Computed properties of Be2CuScTe4 (Aem2)

Be2CuScTe4 was modelled from Be2CuGaTe4 (I-42m; itself a constructed crystal) by replacing Ga by Sc, then rearranging the Be and Cu atoms into a pattern of space group Aem2.

Method
We optimised the atoms and lattice with plane-wave HSE06 in VASP, keeping the symmetry. For comparison we relaxed it with r2SCAN (VASP).

Computing times, on virtual CPUs of a shared AMD EPYC server
Method | k-points | One run
HSE06 (VASP) | 2×2×2 | 6.4 min on 12 CPUs
r2SCAN (VASP) | 4×4×3 | 4.4 min on 6 CPUs
MVS (VASP) | 4×4×3 | 11 min on 2 CPUs
DSH (VASP) | 2×2×2 | 4.5 min on 12 CPUs
One run is the wall time to compute the 16-atom cell from scratch, at fixed geometry with those k-points, plus any analysis of its bands, orbitals and charges, which differs between methods. One run of DSH (VASP) leaves out the run for its permittivity. Semilocal runs correct the energies, forces and stresses of HSE06 (VASP) for a coarse k-mesh, and a single run's time leaves them out.

Spin-orbit coupling is left out of the properties listed below, though the crystal holds Te. The HSE06 k-mesh is coarse, which can put its gap about 0.05 eV off.

Structure
The crystal is orthorhombic (Aem2). Its primitive cell in POSCAR format:
Be2CuScTe4
1.0
-3.0034 3.0034 -5.8097
3.0034 -3.0034 -5.8097
-6.0471 -6.0471 0
Be Cu Sc Te
4 2 2 8
Direct
0.5045 0.0045 0.75
0.0045 0.5045 0.75
0.9992 0.9992 0.9854
0.4992 0.4992 0.5146
0.998 0.498 0.25
0.498 0.998 0.25
0.5012 0.5012 0.0132
0.0012 0.0012 0.4868
0.6425 0.0955 0.9885
0.1425 0.5955 0.5115
0.6367 0.6367 0.7363
0.1223 0.1223 0.2128
0.0955 0.6425 0.9885
0.5955 0.1425 0.5115
0.1367 0.1367 0.7637
0.6223 0.6223 0.2872

Stability
At 0 K, the machine-learned potential SevenNet-0+D3(BJ) finds no imaginary vibration at the zone centre. In HSE06 another ordering, of space group C2, lies 12 meV/atom lower.

Properties
Property | Method and value
Band gap (eV) | HSE06 gives 1.90, r2SCAN gives 1.20
Formation energy (eV/atom) | HSE06 gives −0.610, r2SCAN gives −0.565
Volume per atom (Å³) | HSE06 gives 26.38, r2SCAN gives 26.51

In HSE06 the gap is indirect; the valence edge is mainly Te p and Cu d; the conduction edge is mainly Sc d. The machine-learned potential SevenNet-0+D3(BJ) disagrees on the formation energy, giving −0.409 eV/atom.